Relaxed surfaces of W5S12Li2 (P2)

Miller indices refer to the conventional cell with roughly a = 6.3 Å, b = 5.5 Å, c = 11.8 Å, beta = 90.5°. A slab's termination, or an adsorbate's site, needn't be the most stable one. Unless it was free, the lattice is the bulk crystal's, which may come from another functional.

A (012) slab (6 Li, 36 S and 15 W atoms), relaxed in r2SCAN+rVV10 with the first 19 atoms held:
57
Lattice="6.28 0 0 0.2652 16.3122 0 0 0 26.6757" pbc="T T F"
Li 6.413 11.332 11.438
S 5.102 9.367 11.712
S 3.14 0.114 12.429
S 6.28 0.114 12.433
S 1.57 4.29 12.528
S 4.709 4.296 12.524
W 1.57 1.891 12.814
W 4.71 1.893 12.815
S 1.443 11.195 13.418
S 1.437 7.669 13.521
Li 3.273 9.431 13.476
W 6.413 9.434 13.472
S 1.836 14.532 14.465
S 4.976 14.528 14.471
S 3.141 2.4 14.561
S 6.28 2.396 14.562
W 0.265 16.308 14.848
W 3.405 16.309 14.847
S 5.109 9.509 15.237
S 1.539 7.083 7.276
S 4.756 7.09 7.277
S 4.703 14.088 7.752
S 6.283 3.809 8.299
S 3.142 3.957 8.319
Li 5.27 0.068 8.756
W 1.446 5.609 8.813
W 4.839 5.609 8.809
S 1.007 11.681 9.057
Li 2.966 13.355 9.438
W 6.1 13.502 9.352
S 1.239 15.157 9.612
S 1.585 2.005 10.407
S 4.704 1.991 10.399
S 3.144 6.218 10.425
S 6.279 6.232 10.568
W 3.14 3.773 10.788
W 6.285 3.756 10.796
S 4.892 13.278 11.172
Li 6.371 7.363 15.651
S 4.991 5.41 15.949
S 3.432 12.619 16.449
S 0.233 12.619 16.455
S 1.57 0.508 16.585
S 4.71 0.535 16.592
W 1.834 14.422 16.85
W 4.973 14.454 16.882
Li 3.129 5.444 17.71
S 1.262 7.199 17.743
S 1.335 3.665 17.755
W 6.267 5.38 17.77
W 0.291 12.674 18.746
W 3.375 12.673 18.744
S 0.298 14.976 18.656
S 3.369 14.975 18.656
S 1.834 11.005 19.157
S 4.934 5.336 19.48
S 4.972 12.369 20.392
